Relaxed crystal structures

Ba2Y3Si2O8F5 (Pba2), relaxed in r2SCAN:
{"group": "Pba2", "cell": {"a": 8.875, "b": 12.647, "c": 5.095}, "sites": [["Ba", "4c", 0.1414, 0.2945, 0], ["Y", "2a", 0, 0, 0.0042], ["Y", "4c", 0.1781, 0.5609, 0.444], ["Si", "4c", 0.0766, 0.8429, 0.4386], ["O", "4c", 0.0825, 0.8581, 0.7536], ["O", "4c", 0.0885, 0.1264, 0.3176], ["O", "4c", 0.1222, 0.7259, 0.3338], ["O", "4c", 0.1873, 0.9259, 0.2804], ["F", "2b", 0, 0.5, 0.1551], ["F", "4c", 0.0622, 0.4102, 0.6093], ["F", "4c", 0.2273, 0.0779, 0.8436]]}

Y(CO3)F (P-62c), relaxed in r2SCAN:
{"group": "P-62c", "cell": {"a": 6.772, "c": 9.484}, "sites": [["Y", "6g", 0.3439, 0, 0], ["F", "2a", 0, 0, 0], ["F", "4f", "1/3", "2/3", 0.559], ["C", "6h", 0.321, 0.3002, 0.25], ["O", "6h", 0.3162, 0.1095, 0.25], ["O", "12i", 0.3239, 0.3961, 0.1326]]}

Y(CO3)F (P-6m2), relaxed in r2SCAN:
{"group": "P-6m2", "cell": {"a": 4.889, "c": 4.333}, "sites": [["Y", "1a", 0, 0, 0], ["F", "1b", 0, 0, 0.5], ["C", "1c", "1/3", "2/3", 0], ["O", "3j", 0.4843, 0.5157, 0]]}

Y(CO3)(OH) (P212121), relaxed in r2SCAN:
{"group": "P2_12_12_1", "cell": {"a": 4.807, "b": 8.494, "c": 6.979}, "sites": [["Y", "4a", 0.2315, 0.0858, 0.6312], ["C", "4a", 0.7562, 0.9187, 0.7974], ["O", "4a", 0.7258, 0.0421, 0.6958], ["O", "4a", 0.5469, 0.8403, 0.8594], ["O", "4a", 1.0027, 0.8667, 0.8305], ["O", "4a", 0.2474, 0.134, 0.9513], ["H", "4a", 0.3722, 0.2159, -0.0046]]}

Y(CO3)(OH) (Amm2), relaxed in r2SCAN:
{"group": "Amm2", "cell": {"a": 4.339, "b": 4.916, "c": 8.546}, "sites": [["Y", "2a", 0, 0, 0], ["C", "2a", 0, 0, 0.3267], ["O", "2a", 0, 0, 0.4757], ["O", "4d", 0, 0.2249, 0.2503], ["O", "2b", 0.5, 0, 0.9398], ["H", "2b", 0.5, 0, 0.8267]]}

Y2(CO3)2(SO4) (C2), relaxed in r2SCAN:
{"group": "C2", "cell": {"a": 11.052, "b": 7.764, "c": 4.869, "beta": 91.08}, "sites": [["Y", "4c", 0.7613, 0.75, 0.7576], ["S", "2a", 0, 0.0207, 0], ["C", "4c", 0.683, 0.0882, 0.7406], ["O", "4c", 0.6981, 0.2513, 0.7358], ["O", "4c", 0.677, 0.0082, 0.9697], ["O", "4c", 0.6841, 0.0026, 0.5155], ["O", "4c", 0.9297, 0.9118, 0.8065], ["O", "4c", 0.9186, 0.1311, 0.1596]]}

Y2(CO3)3 (C2), relaxed in r2SCAN:
{"group": "C2", "cell": {"a": 8.908, "b": 8.03, "c": 4.87, "beta": 111.4}, "sites": [["Y", "4c", 0.7435, 0.759, 0.2382], ["C", "2a", 0, -0.0538, 0], ["C", "4c", 0.7158, 0.0982, 0.2339], ["O", "4c", 0.7851, 0.2395, 0.2784], ["O", "4c", 0.671, 0.0281, -0.0192], ["O", "4c", 0.696, 0.0212, 0.4492], ["O", "4c", 0.9728, 0.8698, 0.2061], ["O", "2a", 0, 0.1115, 0]]}

Y(CO3)Cl (P-6m2), relaxed in r2SCAN:
{"group": "P-6m2", "cell": {"a": 4.865, "c": 5.3}, "sites": [["Y", "1a", 0, 0, 0], ["C", "1c", "1/3", "2/3", 0], ["O", "3j", 0.485, 0.515, 0], ["Cl", "1b", 0, 0, 0.5]]}

Y2(CO3)2(SO4) (P21212), relaxed in r2SCAN:
{"group": "P2_12_12", "cell": {"a": 10.965, "b": 7.747, "c": 4.868}, "sites": [["Y", "4c", 0.7691, 0.7079, 0.7573], ["S", "2a", 0, 0, -0.0229], ["C", "4c", 0.6795, 0.0429, 0.7428], ["O", "4c", 0.6876, 0.2073, 0.7366], ["O", "4c", 0.6767, 0.9626, 0.9725], ["O", "4c", 0.6843, 0.9567, 0.518], ["O", "4c", 0.9333, 0.8787, 0.7975], ["O", "4c", 0.9147, 0.0965, 0.1529]]}

Y2(CO3)2(SO4) (C2/c), relaxed in r2SCAN:
{"group": "C2/c", "cell": {"a": 8.578, "b": 4.866, "c": 17.57, "beta": 102.23}, "sites": [["Y", "8f", 0.1811, 0.8439, 0.0978], ["S", "4e", 0, 0.1223, 0.25], ["C", "8f", 0.8336, 0.8467, 0.0706], ["O", "8f", 0.8716, 0.077, 0.0416], ["O", "8f", 0.9173, 0.6328, 0.069], ["O", "8f", 0.7095, 0.8408, 0.1002], ["O", "8f", 0.8745, 0.2982, 0.2048], ["O", "8f", 0.0648, 0.9446, 0.1965]]}

Y2(CO3)2(SO4) (Fdd2), relaxed in r2SCAN:
{"group": "Fdd2", "cell": {"a": 34.405, "b": 4.886, "c": 8.512}, "sites": [["Y", "16b", 0.0763, 0.2544, 0.2557], ["S", "8a", 0, 0, 0.0025], ["C", "16b", 0.0905, 0.2602, 0.9146], ["O", "16b", 0.1036, 0.0386, 0.9805], ["O", "16b", 0.0909, 0.4854, -0.0111], ["O", "16b", 0.0765, 0.248, 0.7755], ["O", "16b", 0.0239, 0.818, 0.9048], ["O", "16b", 0.0255, 0.1714, 0.1]]}

Y(CO3)(OH) (Fdd2), relaxed in r2SCAN:
{"group": "Fdd2", "cell": {"a": 28.282, "b": 4.973, "c": 8.256}, "sites": [["Y", "16b", 0.0653, 0.0022, 0], ["C", "16b", 0.0823, 0.005, 0.6556], ["O", "16b", 0.0963, 0.7852, 0.7266], ["O", "16b", 0.088, 0.2295, 0.7266], ["O", "16b", 0.0612, 0.9911, 0.5191], ["O", "8a", 0, 0, 0.1477], ["O", "8a", 0, 0, 0.8486], ["H", "8a", 0, 0, 0.2641], ["H", "8a", 0, 0, 0.7322]]}
